Relaxed structures: Fm-3m Co2MnGa(111) on P63/mmc Ti2AlC(0001)

4 cells of Co2MnGa(111) on 7 of Ti2AlC(0001), with [1-10] along [5-4-10]; the film is strained by +0.9% and +0.9% in the plane and −1.0% along its normal. The learned potential PET-MAD placed the film on the substrate, for up to three pairs of terminations. DFT then relaxed up to 6 Å on each side of the interface, with the rest of the substrate held and the rest of the film rigid, and the same atoms of each slab alone.

The interface (14 Al, 14 C, 32 Co, 16 Ga, 16 Mn and 28 Ti atoms), relaxed in r2SCAN+rVV10:
120
Lattice="-1.526 7.9293 0 -6.104 -5.2862 0 0 0 38.4" pbc="T T F"
Al -6.098 -3.526 6.53
Al -4.572 -0.883 6.53
Al -1.52 -0.883 6.53
Al -6.098 1.76 6.53
Al -3.046 1.76 6.53
Al -4.572 4.403 6.53
Al -1.52 4.403 6.53
Ti -6.103 -1.762 8.763
Ti -3.051 -1.763 8.763
Ti -4.577 0.881 8.763
Ti -1.525 0.881 8.763
Ti -6.103 3.524 8.763
Ti -3.051 3.524 8.763
Ti -1.525 6.167 8.763
C -4.577 -2.644 9.926
C -6.103 -0.001 9.926
C -3.051 -0.001 9.926
C -7.629 2.642 9.926
C -4.577 2.642 9.926
C -1.525 2.642 9.926
C -3.051 5.285 9.926
Ti -6.103 -3.525 11.072
Ti -4.577 -0.882 11.072
Ti -1.525 -0.882 11.072
Ti -6.103 1.762 11.072
Ti -3.051 1.762 11.072
Ti -4.577 4.405 11.072
Ti -1.525 4.405 11.072
Al -6.104 -1.762 13.321
Al -3.052 -1.762 13.321
Al -4.578 0.881 13.321
Al -1.526 0.881 13.321
Al -6.104 3.524 13.321
Al -3.052 3.524 13.321
Al -1.526 6.167 13.321
Ti -6.092 -3.559 15.583
Ti -4.544 -0.862 15.584
Ti -1.52 -0.884 15.642
Ti -3.041 1.743 15.588
Ti -6.112 1.765 15.586
Ti -4.562 4.415 15.589
Ti -1.551 4.416 15.583
C -4.548 -2.638 16.704
C -6.113 0.018 16.703
C -4.574 2.643 16.727
C -1.527 2.617 16.704
C -3.036 0.014 16.758
C -7.613 2.627 16.755
C -3.062 5.283 16.755
Ti -6.098 -1.759 17.754
Ti -4.598 0.909 17.899
Ti -6.06 3.535 17.902
Ti -3.057 3.481 17.898
Ti -3.078 -1.737 18.001
Ti -1.475 0.896 17.996
Ti -1.526 6.126 17.992
Co -6.053 -1.821 19.837
Co -3.11 0.883 19.756
Co -6.786 2.244 19.758
Co -3.753 4.769 19.754
Mn -1.496 -0.896 20.305
Mn -4.539 -3.422 20.425
Mn -5.427 0.326 20.391
Mn -2.136 3.019 20.394
Co -4.545 2.609 20.564
Co -3.757 -1.277 21.031
Co -0.69 1.253 21.025
Co -1.564 5.254 21.026
Ga -2.997 0.876 22.101
Ga -6.836 2.163 22.101
Ga -3.812 4.834 22.1
Ga -6.076 -1.778 22.152
Co -4.561 -3.546 22.839
Co -1.496 -0.902 22.805
Co -5.304 0.42 22.821
Co -2.259 3.076 22.826
Mn -3.782 -1.34 23.621
Mn -0.742 1.294 23.622
Mn -4.551 2.62 23.61
Mn -1.502 5.269 23.621
Co -6.08 -1.79 24.498
Co -3.03 0.855 24.471
Co -6.843 2.177 24.47
Co -3.791 4.816 24.472
Ga -4.556 -3.554 25.289
Ga -1.503 -0.911 25.289
Ga -5.319 0.411 25.289
Ga -2.267 3.054 25.289
Co -3.793 -1.351 26.098
Co -0.74 1.292 26.098
Co -4.556 2.614 26.098
Co -1.504 5.257 26.098
Mn -6.082 -1.792 26.907
Mn -3.03 0.851 26.907
Mn -6.844 2.173 26.907
Mn -3.793 4.816 26.907
Co -4.556 -3.554 27.716
Co -1.503 -0.911 27.716
Co -5.319 0.411 27.716
Co -2.267 3.054 27.716
Ga -3.793 -1.351 28.525
Ga -0.74 1.292 28.525
Ga -4.556 2.614 28.525
Ga -1.504 5.257 28.525
Co -6.082 -1.792 29.334
Co -3.03 0.851 29.334
Co -6.844 2.173 29.334
Co -3.793 4.816 29.334
Mn -4.556 -3.554 30.143
Mn -1.503 -0.911 30.143
Mn -5.319 0.411 30.143
Mn -2.267 3.054 30.143
Co -3.793 -1.351 30.952
Co -0.74 1.292 30.952
Co -4.556 2.614 30.952
Co -1.504 5.257 30.952
Ga -6.082 -1.792 31.761
Ga -3.03 0.851 31.761
Ga -6.844 2.173 31.761
Ga -3.793 4.816 31.761

The strained slab of Fm-3m Co2MnGa(111) alone (32 Co, 16 Ga and 16 Mn atoms), relaxed in r2SCAN+rVV10:
64
Lattice="-1.526 7.9293 0 -6.104 -5.2862 0 0 0 25.6" pbc="T T F"
Co -6.088 -1.729 6.778
Co -3.036 0.914 6.778
Co -6.851 2.235 6.778
Co -3.799 4.878 6.778
Mn -4.563 -3.495 7.551
Mn -1.511 -0.852 7.551
Mn -5.326 0.47 7.551
Mn -2.274 3.113 7.551
Co -3.801 -1.299 8.119
Co -0.749 1.344 8.119
Co -4.564 2.666 8.119
Co -1.512 5.309 8.119
Ga -6.092 -1.742 9.165
Ga -3.04 0.902 9.165
Ga -6.855 2.223 9.165
Ga -3.803 4.866 9.165
Co -4.567 -3.506 9.956
Co -1.516 -0.863 9.956
Co -5.33 0.459 9.956
Co -2.279 3.102 9.956
Mn -3.806 -1.307 10.727
Mn -0.754 1.336 10.727
Mn -4.569 2.658 10.727
Mn -1.517 5.301 10.727
Co -6.096 -1.751 11.576
Co -3.044 0.892 11.576
Co -6.859 2.213 11.576
Co -3.807 4.857 11.576
Ga -4.572 -3.519 12.396
Ga -1.52 -0.876 12.396
Ga -5.335 0.446 12.396
Ga -2.283 3.089 12.396
Co -3.809 -1.316 13.204
Co -0.757 1.327 13.204
Co -4.572 2.649 13.204
Co -1.52 5.292 13.204
Mn -6.098 -1.757 14.014
Mn -3.046 0.886 14.014
Mn -6.861 2.208 14.014
Mn -3.809 4.851 14.014
Co -4.572 -3.519 14.823
Co -1.52 -0.876 14.823
Co -5.335 0.446 14.823
Co -2.283 3.089 14.823
Ga -3.809 -1.316 15.632
Ga -0.757 1.327 15.632
Ga -4.572 2.649 15.632
Ga -1.52 5.292 15.632
Co -6.098 -1.757 16.441
Co -3.046 0.886 16.441
Co -6.861 2.208 16.441
Co -3.809 4.851 16.441
Mn -4.572 -3.519 17.25
Mn -1.52 -0.876 17.25
Mn -5.335 0.446 17.25
Mn -2.283 3.089 17.25
Co -3.809 -1.316 18.059
Co -0.757 1.327 18.059
Co -4.572 2.649 18.059
Co -1.52 5.292 18.059
Ga -6.098 -1.757 18.868
Ga -3.046 0.886 18.868
Ga -6.861 2.208 18.868
Ga -3.809 4.851 18.868

The interface (14 Al, 14 C, 32 Co, 16 Ga, 16 Mn and 28 Ti atoms), relaxed in r2SCAN+rVV10:
120
Lattice="-1.526 7.9293 0 -6.104 -5.2862 0 0 0 38.4" pbc="T T F"
Ti -6.103 -3.527 6.77
Ti -4.577 -0.884 6.77
Ti -1.525 -0.884 6.77
Ti -6.103 1.76 6.77
Ti -3.051 1.76 6.77
Ti -4.577 4.403 6.77
Ti -1.525 4.403 6.77
C -4.576 -2.646 7.92
C -6.102 -0.003 7.92
C -3.05 -0.003 7.92
C -7.628 2.64 7.92
C -4.576 2.64 7.92
C -1.524 2.64 7.92
C -3.05 5.283 7.92
Ti -6.101 -1.765 9.068
Ti -3.049 -1.765 9.068
Ti -4.575 0.878 9.068
Ti -1.523 0.878 9.068
Ti -6.101 3.522 9.068
Ti -3.049 3.522 9.068
Ti -1.523 6.165 9.068
Al -6.104 -3.524 11.327
Al -4.578 -0.881 11.327
Al -1.526 -0.881 11.327
Al -6.104 1.762 11.327
Al -3.052 1.762 11.327
Al -4.578 4.405 11.327
Al -1.526 4.405 11.327
Ti -6.089 -1.772 13.606
Ti -3.066 -1.785 13.593
Ti -4.601 0.908 13.591
Ti -1.501 0.895 13.592
Ti -3.08 3.52 13.608
Ti -1.525 6.196 13.61
Ti -6.107 3.53 13.666
C -3.055 0.003 14.643
C -6.099 0.011 14.715
C -1.532 2.636 14.716
C -3.067 5.298 14.718
C -6.101 -5.263 14.819
C -4.571 -2.656 14.819
C -4.604 2.644 14.819
Ti -1.532 4.405 15.812
Ti -4.538 -0.861 15.862
Ti -1.573 -0.844 15.862
Ti -3.062 1.71 15.862
Ti -6.147 -3.472 15.991
Ti -6.131 1.712 15.991
Ti -4.521 4.412 15.996
Co -3.084 0.015 17.76
Al -6.123 3.528 18.022
Al -6.067 -0.553 18.074
Al -2.061 2.887 18.074
Al -2.618 5.602 18.081
Al -3.798 -2.073 18.724
Al -0.913 0.417 18.72
Al -4.511 1.678 18.733
Co -6.111 -2.677 19.488
Co -6.865 1.362 19.481
Co -3.88 3.973 19.494
Co -1.548 4.407 20.309
Mn -5.087 -0.392 20.361
Mn -2.416 1.943 20.361
Mn -3.249 6.385 20.368
Mn -6.128 3.527 20.453
Co -3.854 -2.256 21.186
Co -0.73 0.457 21.19
Co -4.646 1.802 21.195
Ga -6.913 1.268 21.946
Ga -6.161 -2.604 21.95
Ga -3.076 -0.002 21.995
Ga -3.789 3.972 21.953
Co -5.347 -0.438 22.781
Co -2.322 2.176 22.783
Co -6.13 3.519 22.814
Co -3.087 6.18 22.785
Mn -3.843 -2.213 23.619
Mn -0.785 0.431 23.619
Mn -4.608 1.756 23.621
Mn -1.551 4.398 23.559
Co -6.137 -2.658 24.399
Co -3.079 -0.011 24.425
Co -6.896 1.307 24.397
Co -3.84 3.948 24.399
Ga -5.37 -0.456 25.241
Ga -2.318 2.187 25.241
Ga -6.133 3.508 25.241
Ga -3.081 6.152 25.241
Co -3.844 -2.218 26.05
Co -0.792 0.425 26.05
Co -4.607 1.746 26.05
Co -1.555 4.389 26.05
Mn -6.133 -2.659 26.86
Mn -3.081 -0.016 26.86
Mn -6.896 1.306 26.86
Mn -3.844 3.949 26.86
Co -5.37 -0.456 27.669
Co -2.318 2.187 27.669
Co -6.133 3.508 27.669
Co -3.081 6.152 27.669
Ga -3.844 -2.218 28.477
Ga -0.792 0.425 28.477
Ga -4.607 1.746 28.477
Ga -1.555 4.389 28.477
Co -6.133 -2.659 29.287
Co -3.081 -0.016 29.287
Co -6.896 1.306 29.287
Co -3.844 3.949 29.287
Mn -5.37 -0.456 30.096
Mn -2.318 2.187 30.096
Mn -6.133 3.508 30.096
Mn -3.081 6.152 30.096
Co -3.844 -2.218 30.905
Co -0.792 0.425 30.905
Co -4.607 1.746 30.905
Co -1.555 4.389 30.905
Ga -6.133 -2.659 31.714
Ga -3.081 -0.016 31.714
Ga -6.896 1.306 31.714
Ga -3.844 3.949 31.714

The interface (14 Al, 14 C, 32 Co, 16 Ga, 16 Mn and 28 Ti atoms), relaxed in r2SCAN+rVV10:
120
Lattice="-1.526 7.9293 0 -6.104 -5.2862 0 0 0 40.32" pbc="T T F"
Al -6.098 -3.526 7.382
Al -4.572 -0.883 7.382
Al -1.52 -0.883 7.382
Al -6.098 1.76 7.382
Al -3.046 1.76 7.382
Al -4.572 4.403 7.382
Al -1.52 4.403 7.382
Ti -6.103 -1.762 9.615
Ti -3.051 -1.763 9.615
Ti -4.577 0.881 9.615
Ti -1.525 0.881 9.615
Ti -6.103 3.524 9.615
Ti -3.051 3.524 9.615
Ti -1.525 6.167 9.615
C -4.577 -2.644 10.778
C -6.103 -0.001 10.778
C -3.051 -0.001 10.778
C -7.629 2.642 10.778
C -4.577 2.642 10.778
C -1.525 2.642 10.778
C -3.051 5.285 10.778
Ti -6.103 -3.525 11.924
Ti -4.577 -0.882 11.924
Ti -1.525 -0.882 11.924
Ti -6.103 1.762 11.924
Ti -3.051 1.762 11.924
Ti -4.577 4.405 11.924
Ti -1.525 4.405 11.924
Al -6.104 -1.762 14.173
Al -3.052 -1.762 14.173
Al -4.578 0.881 14.173
Al -1.526 0.881 14.173
Al -6.104 3.524 14.173
Al -3.052 3.524 14.173
Al -1.526 6.167 14.173
Ti -6.061 -3.529 16.426
Ti -3.059 1.738 16.426
Ti -1.523 4.435 16.426
Ti -4.547 -0.875 16.475
Ti -1.516 -0.903 16.477
Ti -6.091 1.76 16.461
Ti -4.582 4.418 16.474
C -1.514 2.644 17.497
C -4.565 -2.619 17.622
C -6.088 0.027 17.609
C -3.018 -0.011 17.623
C -7.596 2.629 17.607
C -4.588 2.633 17.605
C -3.058 5.274 17.621
Ti -6.164 -1.726 18.656
Ti -1.449 0.93 18.654
Ti -3.035 3.448 18.653
Ti -4.535 0.871 18.8
Ti -6.097 3.558 18.8
Ti -1.536 6.149 18.803
Ti -3.041 -1.761 18.88
Ga -5.171 -2.394 20.825
Ga -2.51 0.405 20.828
Ga -6.087 1.765 20.779
Ga -2.94 4.625 20.828
Co -1.503 2.639 21.104
Co -4.698 -0.122 21.302
Co -5.146 3.907 21.307
Co -2.308 6.784 21.311
Mn -6.051 -4.372 22.216
Mn -6.892 -0.427 22.21
Mn -3.783 2.159 22.208
Mn -3.035 -1.761 22.277
Co -5.325 -2.185 23.132
Co -2.257 0.437 23.134
Co -6.08 1.765 23.105
Co -3.045 4.401 23.135
Ga -1.508 2.646 23.842
Ga -4.563 0.005 23.881
Ga -5.322 3.961 23.881
Ga -2.261 6.613 23.882
Co -6.086 -4.394 24.699
Co -3.03 -1.761 24.714
Co -6.855 -0.444 24.696
Co -3.785 2.201 24.696
Mn -5.324 -2.202 25.541
Mn -2.268 0.439 25.541
Mn -6.084 1.76 25.531
Mn -3.034 4.399 25.543
Co -4.561 -0.008 26.343
Co -1.509 2.635 26.343
Co -5.324 3.957 26.343
Co -2.272 6.6 26.343
Ga -6.087 -4.413 27.152
Ga -3.035 -1.77 27.152
Ga -6.85 -0.449 27.152
Ga -3.798 2.194 27.152
Co -5.324 -2.211 27.961
Co -2.272 0.432 27.961
Co -6.087 1.754 27.961
Co -3.035 4.397 27.961
Mn -4.561 -0.008 28.77
Mn -1.509 2.635 28.77
Mn -5.324 3.957 28.77
Mn -2.272 6.6 28.77
Co -6.087 -4.413 29.579
Co -3.035 -1.77 29.579
Co -6.85 -0.449 29.579
Co -3.798 2.194 29.579
Ga -5.324 -2.211 30.388
Ga -2.272 0.432 30.388
Ga -6.087 1.754 30.388
Ga -3.035 4.397 30.388
Co -4.561 -0.008 31.197
Co -1.509 2.635 31.197
Co -5.324 3.957 31.197
Co -2.272 6.6 31.197
Mn -6.087 -4.413 32.006
Mn -3.035 -1.77 32.006
Mn -6.85 -0.449 32.006
Mn -3.798 2.194 32.006
Co -5.324 -2.211 32.815
Co -2.272 0.432 32.815
Co -6.087 1.754 32.815
Co -3.035 4.397 32.815

The strained slab of Fm-3m Co2MnGa(111) alone (32 Co, 16 Ga and 16 Mn atoms), relaxed in r2SCAN+rVV10:
64
Lattice="-1.526 7.9293 0 -6.104 -5.2862 0 0 0 25.6" pbc="T T F"
Ga -5.316 -2.182 6.791
Ga -2.264 0.461 6.791
Ga -6.079 1.783 6.791
Ga -3.027 4.426 6.791
Co -4.558 0.007 7.382
Co -1.506 2.65 7.382
Co -5.321 3.972 7.382
Co -2.268 6.615 7.382
Mn -6.082 -4.394 8.321
Mn -3.03 -1.751 8.321
Mn -6.845 -0.429 8.321
Mn -3.793 2.214 8.321
Co -5.319 -2.194 9.148
Co -2.267 0.449 9.148
Co -6.082 1.771 9.148
Co -3.03 4.414 9.148
Ga -4.557 0.01 9.952
Ga -1.505 2.653 9.952
Ga -5.32 3.975 9.952
Ga -2.268 6.618 9.952
Co -6.083 -4.394 10.747
Co -3.031 -1.751 10.747
Co -6.846 -0.429 10.747
Co -3.794 2.214 10.747
Mn -5.321 -2.198 11.595
Mn -2.269 0.445 11.595
Mn -6.084 1.767 11.595
Mn -3.032 4.41 11.595
Co -4.56 0 12.396
Co -1.508 2.643 12.396
Co -5.323 3.965 12.396
Co -2.271 6.608 12.396
Ga -6.086 -4.405 13.204
Ga -3.034 -1.762 13.204
Ga -6.849 -0.44 13.204
Ga -3.797 2.203 13.204
Co -5.323 -2.203 14.014
Co -2.271 0.441 14.014
Co -6.086 1.762 14.014
Co -3.034 4.405 14.014
Mn -4.56 0 14.823
Mn -1.508 2.643 14.823
Mn -5.323 3.965 14.823
Mn -2.271 6.608 14.823
Co -6.086 -4.405 15.632
Co -3.034 -1.762 15.632
Co -6.849 -0.44 15.632
Co -3.797 2.203 15.632
Ga -5.323 -2.203 16.441
Ga -2.271 0.441 16.441
Ga -6.086 1.762 16.441
Ga -3.034 4.405 16.441
Co -4.56 0 17.25
Co -1.508 2.643 17.25
Co -5.323 3.965 17.25
Co -2.271 6.608 17.25
Mn -6.086 -4.405 18.059
Mn -3.034 -1.762 18.059
Mn -6.849 -0.44 18.059
Mn -3.797 2.203 18.059
Co -5.323 -2.203 18.868
Co -2.271 0.441 18.868
Co -6.086 1.762 18.868
Co -3.034 4.405 18.868
